Relaxed structures: Fm-3m Ca(111) on P63/mmc CaIn2P2(0001)

1 cell of Ca(111) on 1 of CaIn2P2(0001), with [01-1] along [11-20]; the film is strained by +2.7% and +2.7% in the plane and −0.8% along its normal. The learned potential PET-MAD placed the film on the substrate, for up to three pairs of terminations. DFT then relaxed up to 6 Å on each side of the interface, with the rest of the substrate held and the rest of the film rigid, and the same atoms of each slab alone.

The interface (7 Ca, 6 In and 6 P atoms), relaxed in r2SCAN+rVV10:
19
Lattice="4.0356 0 0 -2.0178 3.4949 0 0 0 50.4" pbc="T T F"
In 2.017 1.164 7.621
P 0.001 2.332 8.878
Ca 0.002 0.003 10.606
P 2.018 1.165 12.423
In 0 2.33 13.6
In 0 2.33 16.379
P 2.018 1.165 17.556
Ca 0 0 19.345
P 0 2.33 21.134
In 2.018 1.165 22.311
In 2.018 1.165 25.09
P 0 2.33 26.267
Ca 2.018 3.494 28.04
P 2.018 1.163 29.828
In 0 2.328 31.035
Ca 2.016 1.163 33.299
Ca -0.004 2.319 36.483
Ca 2.014 3.473 39.687
Ca 2.004 1.146 42.796

The slab of P63/mmc CaIn2P2(0001) alone (3 Ca, 6 In and 6 P atoms), relaxed in r2SCAN+rVV10:
15
Lattice="4.0356 0 0 -2.0178 3.4949 0 0 0 38.4" pbc="T T F"
In 2.017 1.164 7.479
P 0.001 2.332 8.736
Ca 0.002 0.003 10.463
P 2.018 1.165 12.281
In 0 2.33 13.458
In 0 2.33 16.237
P 2.018 1.165 17.414
Ca 0 0 19.203
P 0 2.33 20.992
In 2.018 1.165 22.169
In 2.018 1.165 24.948
P 0 2.33 26.125
Ca 0 0 27.908
P 2.018 1.165 29.704
In 0 2.331 30.896

The strained slab of Fm-3m Ca(111) alone (4 Ca atoms), relaxed in r2SCAN+rVV10:
4
Lattice="4.0356 0 0 -2.0178 3.4949 0 0 0 22.4" pbc="T T F"
Ca 2.015 1.164 6.519
Ca 0.002 2.312 9.608
Ca 2.012 3.468 12.772
Ca 2.002 1.14 15.88
